Relaxed structures from a DFT study of interstitial N at the coincidence interface of RhAl(110) with O-terminated α-quartz SiO2(0001)

They can include metastable forms and reference structures, such as a clean host or a free molecule. Learned potentials proposed many of the starting structures, and made any amorphous part.

A slab (Al61NO72Rh61Si30, net moment 0.1 μB), relaxed in r2SCAN with the first 38 atoms held:
225
Lattice="0 8.4245 0 -14.8926 0 0 0 0 36.87" pbc="T T F"
Si -5.125 2.963 15.341
Si -7.641 7.001 15.289
Si -2.621 7.114 15.312
Si -10.2 2.523 15.372
Si -0.187 2.791 15.373
Si -12.622 6.789 15.406
O -1.437 8.027 15.895
O -3.936 3.695 16.121
O -11.61 2.44 16.175
O -14.025 6.661 16.205
O -8.972 6.839 16.205
O -6.437 7.47 16.239
O -1.427 2.673 16.416
O -6.325 2.757 16.416
O -9.073 2.814 16.507
O -14.063 3.468 16.507
O -3.625 6.866 16.564
O -11.574 7.216 16.624
Al -0.347 7.653 17.193
Al -12.498 3.417 17.413
Al -9.851 7.687 17.483
Al -3.614 3.521 17.828
Al -6.742 3.625 17.899
Al -0.682 3.595 17.859
Al -6.664 7.776 17.946
Al -9.608 3.59 18.023
Al -3.731 7.873 18.018
Rh -2.101 1.332 18.122
Al -12.581 7.77 18.12
Rh -14.122 1.272 18.214
Rh -8.294 1.284 18.189
Rh -11.154 1.368 18.217
Rh -5.258 1.433 18.183
Rh -11.219 5.459 18.215
Rh -14.065 5.607 18.196
Rh -8.239 5.644 18.19
Rh -5.18 5.597 18.221
Rh -2.212 5.625 18.195
O -2.749 1.038 6.499
O -8.442 1.498 6.644
O -6.137 5.409 6.628
O -11.154 5.582 6.607
O -4.102 1.055 6.682
O -13.624 1.512 6.816
O -1.946 4.701 6.779
O -10.154 6.41 7.567
O -5.233 6.353 7.575
O -12.614 2.352 7.749
O -7.539 2.223 7.768
Si -8.528 0.996 8.18
Si -3.429 1.278 8.244
Si -6.11 5.149 8.223
Si -11.075 5.219 8.18
Si -2.045 4.263 8.332
Si -13.467 1.123 8.383
O -2.78 2.786 8.407
O -10.401 3.881 8.716
O -7.963 8.016 8.658
O -12.765 8.184 8.821
O -2.748 8.32 8.807
O -5.372 3.908 8.882
O -9.789 1.351 9.119
O -0.624 3.973 9.095
O -2.642 5.585 9.111
O -4.756 1.387 9.22
O -7.346 5.526 9.182
O -12.264 5.623 9.19
O -14.658 1.446 9.416
Si -10.3 2.714 9.815
Si -7.878 6.906 9.822
Si -2.874 7.041 9.807
Si -12.75 6.986 9.907
Si -5.294 2.706 9.957
Si -0.333 2.789 10.14
O -11.738 2.402 10.496
O -9.327 6.581 10.476
O -14.213 6.782 10.521
O -4.344 6.965 10.496
O -6.757 2.419 10.594
O -1.681 2.394 10.93
O -9.271 3.175 10.969
O -1.808 7.322 11.014
O -6.887 7.451 10.974
O -4.26 3.161 11.121
O -11.749 7.338 11.13
O -14.117 3.274 11.21
Si -5.421 7.315 11.645
Si -12.656 2.884 11.743
Si -7.829 2.985 11.664
Si -10.259 7.104 11.69
Si -0.36 7.159 11.691
Si -2.863 2.932 11.886
O -9.689 0.086 12.223
O -7.355 4.411 12.237
O -5.077 0.289 12.392
O -12.022 4.199 12.415
O -14.748 0.049 12.515
O -2.446 4.348 12.542
O -12.724 1.698 12.84
O -0.383 5.97 12.783
O -5.463 6.132 12.752
O -7.978 1.952 12.901
O -10.267 6.045 12.927
O -3.006 1.811 13.03
Si -8.834 0.705 13.44
Si -6.4 4.995 13.406
Si -13.698 0.651 13.589
Si -4.081 0.746 13.585
Si -11.129 4.848 13.581
Si -1.36 4.96 13.559
O -5.506 3.806 14.016
O -0.426 3.775 14.144
O -3.324 7.839 14.069
O -7.843 8.046 14.074
O -10.203 3.737 14.289
O -12.767 7.931 14.273
O -9.878 1.15 14.602
O -7.311 5.573 14.606
O -12.121 5.423 14.739
O -14.468 1.421 14.797
O -4.811 1.446 14.836
O -2.077 5.683 14.8
Al -0.716 1.442 20.143
Al -6.706 1.46 20.134
Al -3.685 1.469 20.081
Rh -2.198 3.54 20.116
Rh -14.124 3.567 20.133
Al -6.684 5.681 20.122
Al -3.69 5.667 20.147
Al -0.726 5.672 20.113
Al -9.66 1.45 20.172
Al -12.637 1.462 20.169
Rh -11.141 3.545 20.187
Rh -8.15 3.574 20.157
Rh -5.185 3.567 20.154
Al -12.632 5.65 20.19
Al -9.666 5.677 20.16
Rh -14.134 7.744 20.191
Rh -11.118 7.768 20.185
Rh -8.163 7.78 20.183
Rh -5.186 7.797 20.159
Rh -2.218 7.8 20.168
Al -12.638 3.561 22.229
Al -9.663 3.568 22.227
Al -6.661 3.572 22.223
Al -3.694 3.565 22.204
Al -0.708 3.564 22.194
Rh -5.186 5.687 22.248
Rh -2.204 5.666 22.244
Al -12.632 7.777 22.221
Al -9.638 7.783 22.248
Al -6.685 7.788 22.218
Al -3.687 7.791 22.209
Al -0.726 7.777 22.229
Rh -14.121 1.457 22.26
Rh -11.143 1.461 22.292
Rh -8.166 1.483 22.275
Rh -5.181 1.467 22.254
Rh -2.208 1.479 22.261
Rh -14.128 5.671 22.272
Rh -11.14 5.677 22.279
Rh -8.16 5.674 22.27
Rh -14.123 3.572 24.338
Rh -8.169 3.582 24.346
Rh -5.185 3.581 24.329
Rh -2.203 3.577 24.329
Al -6.677 5.688 24.35
Al -3.694 5.68 24.339
Rh -14.117 7.786 24.334
Rh -5.189 7.787 24.327
Rh -2.21 7.786 24.332
Al -12.641 1.469 24.38
Al -9.65 1.473 24.39
Al -6.666 1.473 24.358
Al -3.693 1.473 24.37
Al -0.722 1.467 24.357
Rh -11.143 3.578 24.356
Al -12.633 5.678 24.358
Al -9.651 5.683 24.364
Al -0.718 5.677 24.357
Rh -11.137 7.787 24.354
Rh -8.161 7.797 24.354
Rh -14.137 1.457 26.432
Rh -11.146 1.473 26.443
Rh -8.152 1.476 26.438
Rh -5.193 1.496 26.434
Rh -2.197 1.469 26.439
Al -6.707 3.583 26.438
Rh -14.104 5.69 26.402
Rh -11.137 5.681 26.427
Rh -8.173 5.697 26.423
Rh -5.197 5.679 26.388
Rh -2.208 5.675 26.4
Al -3.719 7.796 26.439
Al -12.64 3.573 26.482
Al -9.659 3.575 26.491
Al -3.674 3.577 26.456
Al -0.712 3.56 26.48
Al -12.613 7.793 26.462
Al -9.651 7.798 26.496
Al -6.669 7.807 26.474
Al -0.706 7.8 26.461
Rh -5.213 3.695 28.416
Rh -5.191 7.693 28.45
Rh -2.194 7.677 28.446
Rh -11.156 3.558 28.486
Rh -8.157 3.562 28.468
Rh -14.119 3.66 28.462
Rh -2.243 3.668 28.524
Rh -14.103 7.685 28.474
Rh -11.144 7.799 28.484
Rh -8.134 7.829 28.486
Al -3.592 1.337 28.591
Al -12.779 1.466 28.648
Al -9.653 1.473 28.625
Al -12.598 5.669 28.642
Al -9.655 5.687 28.622
Al -6.706 5.692 28.602
Al -3.701 5.697 28.62
Al -0.705 5.65 28.604
Al -6.529 1.482 28.832
Rh -0.689 1.499 28.858
N -4.957 1.966 29.831
Al -0.728 8.121 30.337
Al -3.725 3.22 30.403

A slab (Al61NO72Rh61Si30, net moment 0.1 μB), relaxed in r2SCAN with the first 38 atoms held:
225
Lattice="0 8.4245 0 -14.8926 0 0 0 0 36.87" pbc="T T F"
Si -5.125 2.963 15.341
Si -7.641 7.001 15.289
Si -2.621 7.114 15.312
Si -10.2 2.523 15.372
Si -0.187 2.791 15.373
Si -12.622 6.789 15.406
O -1.437 8.027 15.895
O -3.936 3.695 16.121
O -11.61 2.44 16.175
O -14.025 6.661 16.205
O -8.972 6.839 16.205
O -6.437 7.47 16.239
O -1.427 2.673 16.416
O -6.325 2.757 16.416
O -9.073 2.814 16.507
O -14.063 3.468 16.507
O -3.625 6.866 16.564
O -11.574 7.216 16.624
Al -0.347 7.653 17.193
Al -12.498 3.417 17.413
Al -9.851 7.687 17.483
Al -3.614 3.521 17.828
Al -6.742 3.625 17.899
Al -0.682 3.595 17.859
Al -6.664 7.776 17.946
Al -9.608 3.59 18.023
Al -3.731 7.873 18.018
Rh -2.101 1.332 18.122
Al -12.581 7.77 18.12
Rh -14.122 1.272 18.214
Rh -8.294 1.284 18.189
Rh -11.154 1.368 18.217
Rh -5.258 1.433 18.183
Rh -11.219 5.459 18.215
Rh -14.065 5.607 18.196
Rh -8.239 5.644 18.19
Rh -5.18 5.597 18.221
Rh -2.212 5.625 18.195
O -2.749 1.037 6.5
O -8.44 1.499 6.645
O -6.138 5.407 6.627
O -11.154 5.582 6.607
O -4.102 1.056 6.682
O -13.623 1.513 6.816
O -1.944 4.701 6.778
O -10.154 6.41 7.567
O -5.235 6.353 7.573
O -12.614 2.353 7.75
O -7.538 2.224 7.769
Si -8.527 0.997 8.18
Si -3.429 1.279 8.244
Si -6.11 5.149 8.223
Si -11.075 5.219 8.18
Si -2.045 4.264 8.332
Si -13.467 1.124 8.382
O -2.78 2.787 8.406
O -10.401 3.881 8.716
O -7.963 8.016 8.658
O -12.765 8.184 8.82
O -2.747 8.321 8.808
O -5.372 3.909 8.883
O -9.788 1.351 9.119
O -0.624 3.973 9.096
O -2.641 5.585 9.11
O -4.755 1.387 9.22
O -7.346 5.526 9.182
O -12.265 5.624 9.19
O -14.658 1.446 9.415
Si -10.3 2.715 9.815
Si -7.878 6.906 9.822
Si -2.874 7.041 9.807
Si -12.751 6.986 9.907
Si -5.294 2.707 9.957
Si -0.334 2.789 10.14
O -11.738 2.402 10.497
O -9.327 6.581 10.476
O -14.213 6.782 10.521
O -4.344 6.965 10.496
O -6.757 2.419 10.594
O -1.681 2.393 10.93
O -9.271 3.175 10.969
O -1.808 7.322 11.014
O -6.887 7.451 10.974
O -4.26 3.162 11.121
O -11.749 7.338 11.129
O -14.118 3.273 11.211
Si -5.421 7.315 11.644
Si -12.656 2.884 11.743
Si -7.829 2.985 11.664
Si -10.259 7.104 11.69
Si -0.36 7.159 11.691
Si -2.863 2.932 11.886
O -9.689 0.086 12.223
O -7.355 4.411 12.238
O -5.077 0.289 12.391
O -12.023 4.199 12.415
O -14.748 0.049 12.514
O -2.445 4.348 12.542
O -12.723 1.698 12.84
O -0.383 5.97 12.783
O -5.463 6.132 12.752
O -7.978 1.952 12.901
O -10.267 6.045 12.926
O -3.006 1.811 13.031
Si -8.834 0.705 13.44
Si -6.4 4.995 13.406
Si -13.698 0.651 13.589
Si -4.081 0.746 13.585
Si -11.129 4.848 13.581
Si -1.36 4.96 13.559
O -5.506 3.806 14.016
O -0.426 3.776 14.144
O -3.324 7.84 14.069
O -7.843 8.046 14.074
O -10.204 3.737 14.289
O -12.767 7.931 14.273
O -9.878 1.15 14.602
O -7.311 5.573 14.606
O -12.121 5.423 14.739
O -14.468 1.421 14.796
O -4.812 1.446 14.835
O -2.077 5.683 14.8
Al -0.716 1.444 20.141
Al -6.707 1.46 20.131
Al -3.684 1.471 20.079
Rh -2.198 3.544 20.117
Rh -14.124 3.569 20.133
Al -6.684 5.682 20.124
Al -3.691 5.669 20.149
Al -0.727 5.674 20.114
Al -9.66 1.449 20.17
Al -12.638 1.463 20.167
Rh -11.141 3.546 20.187
Rh -8.15 3.574 20.157
Rh -5.186 3.571 20.155
Al -12.631 5.651 20.192
Al -9.665 5.677 20.162
Rh -14.134 7.743 20.19
Rh -11.117 7.767 20.185
Rh -8.163 7.778 20.183
Rh -5.186 7.796 20.159
Rh -2.219 7.8 20.169
Rh -5.181 1.469 22.246
Al -12.638 3.563 22.229
Al -9.663 3.569 22.227
Al -6.661 3.573 22.224
Al -3.694 3.568 22.205
Al -0.708 3.567 22.194
Rh -2.206 5.669 22.248
Al -12.632 7.776 22.22
Al -9.637 7.779 22.248
Al -6.686 7.787 22.218
Al -3.687 7.792 22.209
Al -0.726 7.778 22.228
Rh -14.121 1.459 22.257
Rh -11.145 1.46 22.288
Rh -8.167 1.48 22.271
Rh -2.208 1.482 22.258
Rh -14.128 5.673 22.273
Rh -11.138 5.677 22.282
Rh -8.16 5.671 22.274
Rh -5.187 5.691 22.258
Al -6.665 1.469 24.349
Rh -14.123 3.576 24.339
Rh -8.169 3.571 24.347
Rh -5.186 3.582 24.331
Rh -2.204 3.587 24.332
Rh -14.118 7.789 24.332
Rh -5.188 7.793 24.33
Rh -2.211 7.787 24.333
Al -12.641 1.47 24.376
Al -9.663 1.47 24.371
Al -3.687 1.475 24.358
Al -0.718 1.472 24.35
Rh -11.144 3.58 24.356
Al -12.634 5.679 24.36
Al -9.638 5.679 24.381
Al -6.68 5.683 24.36
Al -3.702 5.681 24.351
Al -0.721 5.681 24.361
Rh -11.137 7.784 24.352
Rh -8.16 7.793 24.355
Rh -14.131 1.461 26.427
Rh -11.145 1.471 26.438
Rh -8.173 1.459 26.42
Rh -5.189 1.483 26.396
Rh -2.181 1.483 26.425
Al -6.707 3.575 26.443
Rh -14.111 5.697 26.406
Rh -11.139 5.679 26.43
Rh -8.153 5.682 26.442
Rh -5.199 5.663 26.43
Rh -2.222 5.687 26.417
Al -3.721 7.799 26.439
Al -12.641 3.575 26.482
Al -9.661 3.576 26.489
Al -3.673 3.572 26.456
Al -0.709 3.57 26.482
Al -12.611 7.794 26.461
Al -9.652 7.781 26.494
Al -6.667 7.776 26.482
Al -0.704 7.808 26.456
Rh -5.2 3.44 28.42
Rh -2.191 7.736 28.438
Rh -11.159 3.554 28.487
Rh -8.165 3.584 28.466
Rh -14.124 3.676 28.463
Rh -2.249 3.668 28.537
Rh -14.104 7.696 28.472
Rh -11.144 7.798 28.484
Rh -8.142 7.751 28.489
Rh -5.18 7.919 28.456
Al -12.771 1.472 28.643
Al -9.65 1.461 28.622
Al -6.719 1.465 28.597
Al -3.536 1.461 28.625
Al -12.604 5.674 28.645
Al -9.668 5.673 28.629
Al -0.728 5.669 28.609
Al -3.74 5.804 28.582
Al -6.563 5.676 28.837
Rh -0.665 1.521 28.855
N -5.04 5.164 29.873
Al -0.717 8.138 30.335
Al -3.763 3.949 30.423

A slab (Al61NO72Rh61Si30, net moment 1 μB), relaxed in r2SCAN with the first 38 atoms held:
225
Lattice="0 8.4245 0 -14.8926 0 0 0 0 36.87" pbc="T T F"
Si -5.125 2.963 15.341
Si -7.641 7.001 15.289
Si -2.621 7.114 15.312
Si -10.2 2.523 15.372
Si -0.187 2.791 15.373
Si -12.622 6.789 15.406
O -1.437 8.027 15.895
O -3.936 3.695 16.121
O -11.61 2.44 16.175
O -14.025 6.661 16.205
O -8.972 6.839 16.205
O -6.437 7.47 16.239
O -1.427 2.673 16.416
O -6.325 2.757 16.416
O -9.073 2.814 16.507
O -14.063 3.468 16.507
O -3.625 6.866 16.564
O -11.574 7.216 16.624
Al -0.347 7.653 17.193
Al -12.498 3.417 17.413
Al -9.851 7.687 17.483
Al -3.614 3.521 17.828
Al -6.742 3.625 17.899
Al -0.682 3.595 17.859
Al -6.664 7.776 17.946
Al -9.608 3.59 18.023
Al -3.731 7.873 18.018
Rh -2.101 1.332 18.122
Al -12.581 7.77 18.12
Rh -14.122 1.272 18.214
Rh -8.294 1.284 18.189
Rh -11.154 1.368 18.217
Rh -5.258 1.433 18.183
Rh -11.219 5.459 18.215
Rh -14.065 5.607 18.196
Rh -8.239 5.644 18.19
Rh -5.18 5.597 18.221
Rh -2.212 5.625 18.195
N -10.874 5.928 6.135
O -2.706 1.06 6.502
O -11.725 4.911 6.47
O -6.199 5.342 6.604
O -4.059 1.077 6.676
O -8.448 1.54 6.661
O -13.532 1.601 6.836
O -1.899 4.683 6.763
O -10.3 6.243 7.349
O -5.27 6.326 7.492
O -7.532 2.265 7.772
O -12.562 2.401 7.834
Si -11.258 5.051 8.085
Si -8.496 1.024 8.196
Si -3.412 1.296 8.249
Si -6.113 5.137 8.205
Si -2.03 4.281 8.296
Si -13.454 1.161 8.398
O -2.77 2.795 8.439
O -7.951 8.025 8.636
O -10.416 3.886 8.742
O -12.761 8.201 8.799
O -2.743 8.329 8.809
O -5.367 3.922 8.894
O -9.766 1.359 9.131
O -0.62 3.992 9.106
O -12.335 5.642 9.101
O -2.645 5.586 9.112
O -4.762 1.391 9.202
O -7.346 5.538 9.164
O -14.664 1.459 9.404
Si -10.293 2.707 9.843
Si -7.865 6.917 9.811
Si -2.875 7.039 9.798
Si -12.773 6.996 9.883
Si -5.285 2.706 9.954
Si -0.343 2.804 10.14
O -9.322 6.599 10.446
O -11.731 2.387 10.512
O -14.228 6.805 10.503
O -4.351 6.973 10.481
O -6.758 2.418 10.582
O -1.672 2.389 10.944
O -9.261 3.191 10.973
O -1.82 7.327 11.017
O -6.885 7.464 10.966
O -4.261 3.148 11.128
O -11.745 7.299 11.087
O -14.109 3.272 11.201
Si -5.416 7.321 11.638
Si -7.816 2.983 11.667
Si -10.255 7.095 11.671
Si -0.373 7.161 11.688
Si -12.659 2.878 11.754
Si -2.861 2.928 11.892
O -9.707 0.082 12.216
O -7.344 4.408 12.237
O -5.073 0.294 12.386
O -12.02 4.195 12.412
O -14.752 0.046 12.514
O -2.448 4.347 12.543
O -5.463 6.136 12.742
O -12.728 1.689 12.843
O -0.379 5.96 12.766
O -7.98 1.938 12.887
O -10.261 6.033 12.901
O -3.001 1.81 13.038
Si -8.842 0.697 13.434
Si -6.392 4.998 13.407
Si -13.706 0.646 13.594
Si -4.08 0.746 13.586
Si -11.124 4.846 13.578
Si -1.357 4.958 13.555
O -5.499 3.809 14.015
O -0.422 3.774 14.139
O -3.327 7.837 14.068
O -7.853 8.037 14.065
O -10.2 3.735 14.283
O -12.769 7.926 14.267
O -9.883 1.153 14.593
O -7.308 5.575 14.602
O -12.114 5.429 14.729
O -14.473 1.419 14.796
O -4.818 1.446 14.831
O -2.071 5.687 14.793
Al -0.719 1.443 20.142
Al -6.706 1.46 20.132
Al -3.686 1.471 20.08
Rh -2.2 3.542 20.118
Rh -14.127 3.568 20.134
Al -6.683 5.682 20.123
Al -3.691 5.668 20.149
Al -0.728 5.674 20.113
Al -9.661 1.45 20.17
Al -12.637 1.463 20.166
Rh -11.141 3.546 20.185
Rh -8.149 3.574 20.157
Rh -5.185 3.57 20.158
Al -12.632 5.651 20.189
Al -9.666 5.677 20.16
Rh -14.135 7.744 20.19
Rh -11.119 7.767 20.183
Rh -8.162 7.779 20.183
Rh -5.186 7.797 20.161
Rh -2.221 7.801 20.171
Al -12.637 3.562 22.226
Al -9.662 3.568 22.226
Al -6.661 3.572 22.226
Al -3.695 3.567 22.209
Al -0.712 3.567 22.197
Rh -2.207 5.668 22.248
Al -12.634 7.777 22.219
Al -9.638 7.781 22.245
Al -6.685 7.788 22.221
Al -3.689 7.792 22.214
Al -0.728 7.778 22.229
Rh -14.123 1.459 22.255
Rh -11.145 1.46 22.287
Rh -8.165 1.481 22.271
Rh -5.182 1.466 22.255
Rh -2.211 1.481 22.262
Rh -14.13 5.672 22.27
Rh -11.14 5.677 22.277
Rh -8.159 5.672 22.27
Rh -5.187 5.691 22.259
Al -0.717 1.469 24.346
Rh -14.121 3.575 24.333
Rh -8.168 3.576 24.346
Rh -5.187 3.581 24.34
Rh -2.205 3.584 24.34
Al -3.697 5.678 24.346
Rh -14.121 7.787 24.334
Rh -11.139 7.785 24.349
Rh -8.161 7.795 24.35
Rh -5.19 7.791 24.35
Rh -2.213 7.785 24.337
Al -12.641 1.469 24.372
Al -9.659 1.472 24.371
Al -6.667 1.474 24.356
Al -3.691 1.477 24.365
Rh -11.143 3.578 24.354
Al -12.633 5.679 24.354
Al -9.648 5.68 24.363
Al -6.681 5.682 24.355
Al -0.718 5.681 24.356
Rh -14.131 1.455 26.422
Rh -11.145 1.472 26.433
Rh -8.166 1.47 26.421
Rh -5.189 1.503 26.435
Rh -2.184 1.478 26.423
Rh -14.107 5.696 26.4
Rh -11.138 5.679 26.421
Rh -8.167 5.685 26.421
Rh -5.198 5.655 26.42
Rh -2.216 5.675 26.412
Al -12.639 3.574 26.479
Al -9.654 3.576 26.491
Al -6.707 3.577 26.47
Al -3.693 3.573 26.48
Al -0.691 3.565 26.466
Al -12.611 7.793 26.458
Al -9.657 7.788 26.486
Al -6.678 7.791 26.482
Al -3.72 7.796 26.45
Al -0.712 7.803 26.472
Rh -11.151 3.556 28.48
Rh -8.162 3.575 28.487
Rh -14.123 3.668 28.46
Rh -2.216 3.659 28.521
Rh -14.099 7.689 28.474
Rh -2.209 7.699 28.466
Rh -11.148 7.797 28.477
Rh -8.168 7.788 28.478
Rh -5.201 7.802 28.459
Al -3.578 1.401 28.555
Al -12.767 1.474 28.639
Al -9.656 1.467 28.63
Al -6.695 1.461 28.649
Rh -5.2 3.56 28.552
Al -12.594 5.667 28.645
Al -9.665 5.678 28.631
Al -6.686 5.691 28.65
Al -3.739 5.74 28.562
Al -0.702 5.668 28.603
Rh -0.672 1.5 28.839
Al -0.713 8.132 30.341
Al -3.681 3.572 30.367
